Relaxed surfaces of V4O7 (P-1)

Miller indices refer to the conventional cell with roughly a = 5.5 Å, b = 6.8 Å, c = 7.0 Å, alpha = 64.0°, beta = 70.7°, gamma = 75.5°. A slab's termination, or an adsorbate's site, needn't be the most stable one. Unless it was free, the lattice is the bulk crystal's, which may come from another functional.

A (120) slab with O added as an adsorbate (43 O and 24 V atoms, net moment 34 μB), relaxed in r2SCAN+U with the first 21 atoms held:
67
Lattice="6.9662 0 0 0.4381 11.5991 0 0 0 22.7624" pbc="T T F"
O 5.872 0.72 6.182
O 0.51 9.623 6.309
O 5.764 5.264 6.371
O 1.184 6.816 6.68
O 2.262 4.187 6.755
O 7.031 3.027 6.938
O 1.424 0.534 6.983
V 0.392 5.008 6.976
O 3.634 1.692 7.124
V 7.11 11.053 7.16
V 5.458 2.079 7.32
V 4.001 4.939 7.286
V 1.834 2.371 7.371
V 1.154 8.274 7.515
O 2.833 9.321 7.517
V 3.535 11.318 7.511
V 4.554 8.405 7.685
O 5.261 10.334 7.716
O 3.88 6.664 8.016
O 6.364 7.977 8.349
O 4.867 3.681 8.368
O 6.019 1.065 8.733
O 0.467 5.175 8.76
O 0.757 10.096 8.9
O 1.79 2.501 9.085
O 1.824 7.698 9.404
O 3.123 11.334 9.36
V 5.98 9.626 9.636
O 4.188 8.68 9.655
V 2.413 9.576 9.794
O 3.051 4.949 9.858
V 3.588 6.733 9.893
V 7.07 6.736 10.004
V 4.837 4.059 10.22
V 1.317 4.158 10.307
O 5.263 5.998 10.262
V 2.395 1.219 10.528
V 5.955 1.23 10.561
O 4.189 2.131 10.581
O 6.603 3.136 10.803
O 5.638 11.116 10.798
O 6.612 8.404 11.099
O 0.614 0.723 11.284
O 0.853 5.664 11.362
O 2.262 9.749 11.48
O 2.01 2.862 11.838
O 3.43 7.06 11.824
O 4.421 4.262 12.269
O 3.074 0.516 12.44
V 3.785 2.404 12.522
O 5.524 1.518 12.663
V 0.26 2.609 12.691
V 5.23 11.111 12.678
V 6.457 8.513 12.801
V 4.229 5.904 12.877
O 4.719 9.247 12.974
V 2.843 8.682 13.104
V 1.674 11.379 13.075
O 6.935 10.333 13.185
O 5.769 6.648 13.371
O 1.129 7.783 13.392
O 0.2 4.009 13.554
V 0.75 5.938 13.835
O 0.892 1.237 13.878
O 3.058 5.807 14.024
O 2.466 10.164 14.104
O 0.635 5.919 15.402

A (120) slab with O added as an adsorbate (43 O and 24 V atoms, net moment 34 μB), relaxed in r2SCAN+U with the first 21 atoms held:
67
Lattice="6.9662 0 0 0.4381 11.5991 0 0 0 22.7624" pbc="T T F"
O 5.872 0.72 6.182
O 0.51 9.623 6.309
O 5.764 5.264 6.371
O 1.184 6.816 6.68
O 2.262 4.187 6.755
O 7.031 3.027 6.938
O 1.424 0.534 6.983
V 0.392 5.008 6.976
O 3.634 1.692 7.124
V 7.11 11.053 7.16
V 5.458 2.079 7.32
V 4.001 4.939 7.286
V 1.834 2.371 7.371
V 1.154 8.274 7.515
O 2.833 9.321 7.517
V 3.535 11.318 7.511
V 4.554 8.405 7.685
O 5.261 10.334 7.716
O 3.88 6.664 8.016
O 6.364 7.977 8.349
O 4.867 3.681 8.368
O 6.037 1.05 8.718
O 0.497 5.155 8.802
O 0.756 10.084 8.888
O 1.782 2.53 9.079
O 1.808 7.678 9.395
O 3.121 11.329 9.356
O 4.187 8.684 9.646
V 5.978 9.623 9.639
V 2.41 9.568 9.77
O 3.039 4.929 9.876
V 7.004 6.745 9.892
V 3.564 6.749 9.991
O 5.283 5.96 10.25
V 4.826 4.043 10.256
V 1.309 4.228 10.38
V 2.401 1.225 10.503
V 5.978 1.229 10.555
O 4.203 2.091 10.556
O 6.63 3.138 10.794
O 5.66 11.11 10.799
O 6.635 8.331 11.057
O 0.622 0.711 11.251
O 0.898 5.546 11.331
O 2.238 9.748 11.454
O 1.973 2.909 11.773
O 3.396 7.104 11.756
O 4.463 4.144 12.236
O 3.078 0.503 12.406
V 3.802 2.397 12.5
O 5.553 1.531 12.653
V 0.247 2.672 12.703
V 5.259 11.091 12.667
V 6.468 8.435 12.785
O 4.74 9.2 12.931
V 4.261 5.851 12.964
V 2.867 8.671 13.035
V 1.681 11.38 13.045
O 6.939 10.312 13.183
O 5.944 6.667 13.368
O 1.159 7.753 13.43
O 0.217 4.097 13.586
O 0.913 1.28 13.822
O 2.621 5.648 13.923
V 0.882 5.946 13.979
O 2.491 10.165 14.048
O 0.582 6.033 15.514

A (120) slab with O added as an adsorbate (43 O and 24 V atoms, net moment 34 μB), relaxed in r2SCAN+U with the first 21 atoms held:
67
Lattice="6.9662 0 0 0.4381 11.5991 0 0 0 22.7624" pbc="T T F"
O 5.872 0.72 6.182
O 0.51 9.623 6.309
O 5.764 5.264 6.371
O 1.184 6.816 6.68
O 2.262 4.187 6.755
O 7.031 3.027 6.938
O 1.424 0.534 6.983
V 0.392 5.008 6.976
O 3.634 1.692 7.124
V 7.11 11.053 7.16
V 5.458 2.079 7.32
V 4.001 4.939 7.286
V 1.834 2.371 7.371
V 1.154 8.274 7.515
O 2.833 9.321 7.517
V 3.535 11.318 7.511
V 4.554 8.405 7.685
O 5.261 10.334 7.716
O 3.88 6.664 8.016
O 6.364 7.977 8.349
O 4.867 3.681 8.368
O 6.037 1.05 8.714
O 0.501 5.156 8.802
O 0.755 10.08 8.887
O 1.78 2.534 9.077
O 1.819 7.673 9.398
O 3.118 11.332 9.355
V 5.975 9.628 9.638
O 4.187 8.679 9.65
V 2.411 9.57 9.771
O 3.032 4.936 9.878
V 7.01 6.75 9.892
V 3.572 6.742 9.981
O 5.286 5.966 10.218
V 4.825 4.052 10.25
V 1.299 4.228 10.391
V 2.397 1.232 10.502
V 5.972 1.225 10.556
O 4.202 2.107 10.558
O 6.621 3.146 10.796
O 5.651 11.116 10.787
O 6.625 8.333 11.048
O 0.619 0.716 11.25
O 0.892 5.547 11.343
O 2.241 9.74 11.453
O 1.981 2.91 11.766
O 3.432 7.053 11.793
O 4.446 4.193 12.242
O 3.07 0.519 12.395
V 3.8 2.407 12.498
O 5.534 1.522 12.658
V 0.25 2.644 12.709
V 5.23 11.098 12.672
V 6.455 8.467 12.775
O 4.723 9.231 12.91
V 4.209 5.844 13.038
V 2.847 8.642 13.037
V 1.682 11.362 13.045
O 6.932 10.311 13.167
O 5.829 6.68 13.378
O 1.131 7.781 13.398
O 0.231 4.034 13.603
O 0.909 1.248 13.833
O 2.831 5.764 14
V 0.747 5.975 14.023
O 2.497 10.158 14.045
O 0.532 6.015 15.576

A (120) slab with O2H added as an adsorbate (1 H, 44 O and 24 V atoms, net moment 35 μB), relaxed in r2SCAN+U with the first 21 atoms held:
69
Lattice="6.9662 0 0 0.4381 11.5991 0 0 0 22.7624" pbc="T T F"
O 5.872 0.72 6.182
O 0.51 9.623 6.309
O 5.764 5.264 6.371
O 1.184 6.816 6.68
O 2.262 4.187 6.755
O 7.031 3.027 6.938
O 1.424 0.534 6.983
V 0.392 5.008 6.976
O 3.634 1.692 7.124
V 7.11 11.053 7.16
V 5.458 2.079 7.32
V 4.001 4.939 7.286
V 1.834 2.371 7.371
V 1.154 8.274 7.515
O 2.833 9.321 7.517
V 3.535 11.318 7.511
V 4.554 8.405 7.685
O 5.261 10.334 7.716
O 3.88 6.664 8.016
O 6.364 7.977 8.349
O 4.867 3.681 8.368
O 6.044 1.044 8.709
O 0.432 5.211 8.806
O 0.759 10.089 8.886
O 1.798 2.506 9.087
O 1.792 7.685 9.402
O 3.123 11.327 9.352
O 4.187 8.689 9.629
V 5.981 9.624 9.625
V 2.41 9.575 9.775
O 3.047 4.946 9.85
V 3.525 6.752 9.944
V 7 6.747 9.954
V 4.843 4.019 10.256
V 1.335 4.122 10.303
V 2.409 1.2 10.532
V 5.972 1.211 10.55
O 5.254 5.979 10.474
O 4.208 2.07 10.553
O 6.627 3.112 10.782
O 5.658 11.098 10.791
O 6.652 8.374 11.05
O 0.62 0.704 11.277
O 0.889 5.62 11.478
O 2.252 9.786 11.459
O 3.348 7.212 11.677
O 2.007 2.83 11.815
O 4.48 4.097 12.215
O 3.087 0.466 12.426
V 3.806 2.375 12.514
V 4.406 5.917 12.598
O 5.554 1.487 12.652
V 0.263 2.592 12.676
V 5.268 11.091 12.671
V 6.502 8.471 12.781
O 4.767 9.214 12.935
V 2.903 8.709 13.025
V 1.693 11.368 13.072
O 6.962 10.327 13.209
O 5.955 6.718 13.264
O 1.225 7.741 13.302
V 1.041 5.866 13.362
O 0.203 4.036 13.499
O 2.682 5.62 13.628
O 0.92 1.239 13.871
O 2.496 10.144 14.091
O 0.58 5.902 15.208
O 1.58 6.481 15.996
H 1.187 6.388 16.877

A (120) slab with O2H added as an adsorbate (1 H, 44 O and 24 V atoms, net moment 35 μB), relaxed in r2SCAN+U with the first 21 atoms held:
69
Lattice="6.9662 0 0 0.4381 11.5991 0 0 0 22.7624" pbc="T T F"
O 5.872 0.72 6.182
O 0.51 9.623 6.309
O 5.764 5.264 6.371
O 1.184 6.816 6.68
O 2.262 4.187 6.755
O 7.031 3.027 6.938
O 1.424 0.534 6.983
V 0.392 5.008 6.976
O 3.634 1.692 7.124
V 7.11 11.053 7.16
V 5.458 2.079 7.32
V 4.001 4.939 7.286
V 1.834 2.371 7.371
V 1.154 8.274 7.515
O 2.833 9.321 7.517
V 3.535 11.318 7.511
V 4.554 8.405 7.685
O 5.261 10.334 7.716
O 3.88 6.664 8.016
O 6.364 7.977 8.349
O 4.867 3.681 8.368
O 6.034 1.051 8.717
O 0.479 5.205 8.795
O 0.758 10.088 8.889
O 1.789 2.506 9.09
O 1.808 7.683 9.403
O 3.119 11.324 9.355
O 4.189 8.691 9.636
V 5.977 9.625 9.624
V 2.41 9.566 9.779
O 3.042 4.932 9.896
V 3.569 6.747 9.942
V 7.016 6.744 9.945
V 4.836 4.029 10.239
V 1.331 4.118 10.322
O 5.277 5.951 10.279
V 2.394 1.197 10.532
V 5.961 1.213 10.556
O 4.193 2.084 10.567
O 6.615 3.115 10.804
O 5.641 11.101 10.788
O 6.611 8.357 11.049
O 0.609 0.692 11.274
O 0.854 5.613 11.522
O 2.246 9.739 11.467
O 3.436 7.111 11.726
O 2.004 2.827 11.833
O 4.461 4.156 12.244
O 3.07 0.473 12.431
V 3.791 2.368 12.515
O 5.531 1.485 12.659
V 0.26 2.569 12.704
V 5.238 11.09 12.668
V 4.217 5.825 12.835
V 6.422 8.47 12.77
O 4.712 9.226 12.935
V 2.859 8.642 13.054
V 1.671 11.326 13.065
O 6.925 10.301 13.188
O 5.801 6.697 13.299
O 1.132 7.756 13.329
V 0.841 5.91 13.409
O 0.2 3.953 13.593
O 0.897 1.186 13.877
O 2.875 5.755 13.901
O 2.464 10.105 14.088
O 0.575 5.803 15.264
O 1.121 6.862 16.005
H 0.974 6.536 16.905

A (120) slab with O2H added as an adsorbate (1 H, 44 O and 24 V atoms, net moment 35 μB), relaxed in r2SCAN+U with the first 21 atoms held:
69
Lattice="6.9662 0 0 0.4381 11.5991 0 0 0 22.7624" pbc="T T F"
O 5.872 0.72 6.182
O 0.51 9.623 6.309
O 5.764 5.264 6.371
O 1.184 6.816 6.68
O 2.262 4.187 6.755
O 7.031 3.027 6.938
O 1.424 0.534 6.983
V 0.392 5.008 6.976
O 3.634 1.692 7.124
V 7.11 11.053 7.16
V 5.458 2.079 7.32
V 4.001 4.939 7.286
V 1.834 2.371 7.371
V 1.154 8.274 7.515
O 2.833 9.321 7.517
V 3.535 11.318 7.511
V 4.554 8.405 7.685
O 5.261 10.334 7.716
O 3.88 6.664 8.016
O 6.364 7.977 8.349
O 4.867 3.681 8.368
O 6.044 1.041 8.705
O 0.497 5.155 8.816
O 0.757 10.081 8.884
O 1.781 2.542 9.081
O 1.806 7.677 9.393
O 3.116 11.334 9.353
O 4.188 8.686 9.64
V 5.978 9.626 9.635
V 2.41 9.572 9.771
O 3.027 4.929 9.885
V 7.005 6.749 9.91
V 3.558 6.754 9.978
V 4.828 4.037 10.252
O 5.279 5.961 10.277
V 1.301 4.227 10.393
V 2.398 1.229 10.501
V 5.97 1.216 10.547
O 4.204 2.088 10.548
O 6.629 3.138 10.78
O 5.656 11.11 10.786
O 6.643 8.341 11.04
O 0.618 0.721 11.254
O 0.901 5.541 11.404
O 2.247 9.765 11.453
O 3.389 7.132 11.729
O 1.972 2.912 11.772
O 4.48 4.131 12.219
O 3.072 0.506 12.39
V 3.8 2.398 12.494
O 5.538 1.505 12.652
V 0.234 2.628 12.698
V 5.245 11.088 12.674
V 6.499 8.46 12.778
V 4.306 5.868 12.871
O 4.752 9.217 12.924
V 2.872 8.688 13.037
V 1.688 11.374 13.047
O 6.953 10.327 13.18
O 5.967 6.676 13.293
O 1.181 7.795 13.378
O 0.16 4.011 13.616
V 0.93 5.883 13.706
O 0.917 1.258 13.838
O 2.654 5.611 13.812
O 2.515 10.18 14.06
O 0.552 5.916 15.484
O 0.906 7.156 16.118
H 0.814 6.888 17.043

A (120) slab with O2H added as an adsorbate (1 H, 44 O and 24 V atoms, net moment 35 μB), relaxed in r2SCAN+U with the first 21 atoms held:
69
Lattice="6.9662 0 0 0.4381 11.5991 0 0 0 22.7624" pbc="T T F"
O 5.872 0.72 6.182
O 0.51 9.623 6.309
O 5.764 5.264 6.371
O 1.184 6.816 6.68
O 2.262 4.187 6.755
O 7.031 3.027 6.938
O 1.424 0.534 6.983
V 0.392 5.008 6.976
O 3.634 1.692 7.124
V 7.11 11.053 7.16
V 5.458 2.079 7.32
V 4.001 4.939 7.286
V 1.834 2.371 7.371
V 1.154 8.274 7.515
O 2.833 9.321 7.517
V 3.535 11.318 7.511
V 4.554 8.405 7.685
O 5.261 10.334 7.716
O 3.88 6.664 8.016
O 6.364 7.977 8.349
O 4.867 3.681 8.368
O 6.046 1.047 8.707
O 0.494 5.234 8.798
O 0.757 10.088 8.883
O 1.806 2.508 9.086
O 1.768 7.67 9.411
O 3.12 11.334 9.354
O 4.174 8.694 9.633
V 5.982 9.612 9.633
V 2.404 9.587 9.769
O 3.084 4.945 9.889
V 7.001 6.694 9.995
V 3.526 6.778 9.971
O 5.338 6.039 10.203
V 4.86 4.033 10.251
V 1.359 4.132 10.292
V 2.423 1.213 10.535
V 5.978 1.208 10.553
O 4.22 2.09 10.555
O 6.63 3.139 10.773
O 5.667 11.1 10.785
O 6.658 8.327 11.035
O 0.63 0.717 11.27
O 0.843 5.704 11.336
O 2.257 9.769 11.452
O 3.428 7.149 11.71
O 2.016 2.856 11.82
O 4.502 4.16 12.201
O 3.094 0.497 12.412
V 3.82 2.413 12.503
O 5.556 1.498 12.645
V 0.268 2.609 12.681
V 5.26 11.096 12.681
V 6.511 8.478 12.786
V 4.296 5.874 12.891
O 4.765 9.234 12.916
V 2.887 8.705 13.034
V 1.701 11.381 13.068
O 6.972 10.334 13.187
O 5.95 6.708 13.269
O 1.199 7.813 13.344
O 0.177 4.023 13.543
V 0.909 5.894 13.59
O 2.642 5.641 13.776
O 0.923 1.251 13.864
O 2.527 10.172 14.077
O 0.426 5.892 15.363
O 7.207 7.2 15.915
H 6.67 6.972 16.687

A (120) slab with O2H added as an adsorbate (1 H, 44 O and 24 V atoms, net moment 35 μB), relaxed in r2SCAN+U with the first 21 atoms held:
69
Lattice="6.9662 0 0 0.4381 11.5991 0 0 0 22.7624" pbc="T T F"
O 5.872 0.72 6.182
O 0.51 9.623 6.309
O 5.764 5.264 6.371
O 1.184 6.816 6.68
O 2.262 4.187 6.755
O 7.031 3.027 6.938
O 1.424 0.534 6.983
V 0.392 5.008 6.976
O 3.634 1.692 7.124
V 7.11 11.053 7.16
V 5.458 2.079 7.32
V 4.001 4.939 7.286
V 1.834 2.371 7.371
V 1.154 8.274 7.515
O 2.833 9.321 7.517
V 3.535 11.318 7.511
V 4.554 8.405 7.685
O 5.261 10.334 7.716
O 3.88 6.664 8.016
O 6.364 7.977 8.349
O 4.867 3.681 8.368
O 6.037 1.047 8.713
O 0.475 5.202 8.794
O 0.759 10.085 8.888
O 1.792 2.506 9.089
O 1.813 7.679 9.404
O 3.121 11.324 9.354
O 4.189 8.684 9.641
V 5.976 9.629 9.625
V 2.412 9.566 9.776
O 3.038 4.945 9.883
V 7.014 6.747 9.936
V 3.57 6.741 9.951
V 4.832 4.038 10.25
V 1.329 4.116 10.311
O 5.277 5.96 10.266
V 2.4 1.2 10.53
V 5.961 1.214 10.553
O 4.197 2.087 10.564
O 6.615 3.116 10.797
O 5.643 11.103 10.786
O 6.619 8.364 11.048
O 0.613 0.698 11.271
O 0.85 5.615 11.506
O 2.252 9.751 11.462
O 3.425 7.124 11.747
O 2.005 2.834 11.822
O 4.463 4.16 12.23
O 3.074 0.479 12.425
V 3.797 2.389 12.511
O 5.534 1.483 12.658
V 0.259 2.57 12.692
V 5.239 11.099 12.674
V 6.447 8.483 12.767
V 4.226 5.859 12.876
O 4.73 9.236 12.943
V 2.866 8.666 13.047
V 1.683 11.342 13.062
O 6.942 10.306 13.176
O 5.817 6.686 13.253
O 1.149 7.757 13.318
V 0.855 5.899 13.378
O 0.196 3.957 13.576
O 2.813 5.714 13.825
O 0.903 1.196 13.875
O 2.476 10.121 14.09
O 0.547 5.802 15.228
O 1.183 6.818 15.97
H 1.05 6.48 16.866

A (120) slab with O2H added as an adsorbate (1 H, 44 O and 24 V atoms, net moment 35 μB), relaxed in r2SCAN+U with the first 21 atoms held:
69
Lattice="6.9662 0 0 0.4381 11.5991 0 0 0 22.7624" pbc="T T F"
O 5.872 0.72 6.182
O 0.51 9.623 6.309
O 5.764 5.264 6.371
O 1.184 6.816 6.68
O 2.262 4.187 6.755
O 7.031 3.027 6.938
O 1.424 0.534 6.983
V 0.392 5.008 6.976
O 3.634 1.692 7.124
V 7.11 11.053 7.16
V 5.458 2.079 7.32
V 4.001 4.939 7.286
V 1.834 2.371 7.371
V 1.154 8.274 7.515
O 2.833 9.321 7.517
V 3.535 11.318 7.511
V 4.554 8.405 7.685
O 5.261 10.334 7.716
O 3.88 6.664 8.016
O 6.364 7.977 8.349
O 4.867 3.681 8.368
O 6.037 1.048 8.714
O 0.476 5.202 8.792
O 0.759 10.085 8.888
O 1.792 2.506 9.089
O 1.814 7.68 9.403
O 3.121 11.324 9.354
O 4.189 8.684 9.641
V 5.977 9.629 9.624
V 2.412 9.566 9.775
O 3.039 4.945 9.885
V 7.014 6.747 9.936
V 3.571 6.74 9.953
V 4.833 4.039 10.249
V 1.33 4.116 10.311
O 5.278 5.96 10.262
V 2.4 1.199 10.53
V 5.962 1.215 10.553
O 4.196 2.086 10.564
O 6.616 3.116 10.799
O 5.643 11.103 10.786
O 6.62 8.365 11.047
O 0.613 0.698 11.271
O 0.849 5.618 11.502
O 2.25 9.75 11.462
O 3.422 7.117 11.75
O 2.005 2.833 11.825
O 4.463 4.16 12.228
O 3.075 0.478 12.426
V 3.797 2.388 12.511
O 5.535 1.484 12.657
V 0.259 2.571 12.693
V 5.239 11.097 12.671
V 6.445 8.481 12.767
V 4.224 5.854 12.884
O 4.728 9.231 12.943
V 2.864 8.662 13.044
V 1.683 11.34 13.061
O 6.94 10.306 13.178
O 5.82 6.683 13.251
O 1.146 7.753 13.323
V 0.842 5.897 13.378
O 0.193 3.959 13.579
O 2.818 5.714 13.834
O 0.902 1.196 13.873
O 2.474 10.12 14.088
O 0.545 5.8 15.237
O 1.126 6.839 15.979
H 0.945 6.531 16.879

A (120) slab (42 O and 24 V atoms, net moment 36 μB), relaxed in r2SCAN+U with the first 21 atoms held:
66
Lattice="6.9662 0 0 0.4381 11.5991 0 0 0 22.7624" pbc="T T F"
O 5.872 0.72 6.182
O 0.51 9.623 6.309
O 5.764 5.264 6.371
O 1.184 6.816 6.68
O 2.262 4.187 6.755
O 7.031 3.027 6.938
O 1.424 0.534 6.983
V 0.392 5.008 6.976
O 3.634 1.692 7.124
V 7.11 11.053 7.16
V 5.458 2.079 7.32
V 4.001 4.939 7.286
V 1.834 2.371 7.371
V 1.154 8.274 7.515
O 2.833 9.321 7.517
V 3.535 11.318 7.511
V 4.554 8.405 7.685
O 5.261 10.334 7.716
O 3.88 6.664 8.016
O 6.364 7.977 8.349
O 4.867 3.681 8.368
O 6.034 1.058 8.724
O 0.472 5.192 8.773
O 0.754 10.085 8.893
O 1.794 2.491 9.093
O 1.817 7.684 9.398
O 3.124 11.323 9.358
O 4.188 8.681 9.648
V 5.975 9.63 9.635
V 2.411 9.565 9.779
O 3.045 4.939 9.867
V 7.002 6.759 9.915
V 3.568 6.735 9.958
V 4.835 4.046 10.248
O 5.274 5.964 10.245
V 1.337 4.105 10.274
V 2.41 1.196 10.539
V 5.973 1.226 10.565
O 4.201 2.092 10.574
O 6.625 3.125 10.818
O 5.65 11.108 10.799
O 6.614 8.367 11.075
O 0.621 0.698 11.275
O 0.858 5.637 11.37
O 2.248 9.747 11.467
O 2.002 2.845 11.837
O 3.415 7.085 11.78
O 4.467 4.172 12.236
O 3.086 0.487 12.443
V 3.804 2.399 12.518
O 5.55 1.509 12.662
V 0.269 2.609 12.721
V 5.249 11.097 12.675
V 6.447 8.476 12.793
V 4.215 5.847 12.952
V 2.857 8.654 13.049
O 4.724 9.225 12.961
V 1.686 11.346 13.067
V 0.857 5.861 13.222
O 6.936 10.309 13.196
O 5.826 6.656 13.325
O 1.135 7.752 13.398
O 0.236 4 13.652
O 0.901 1.218 13.868
O 2.822 5.683 13.916
O 2.472 10.128 14.086
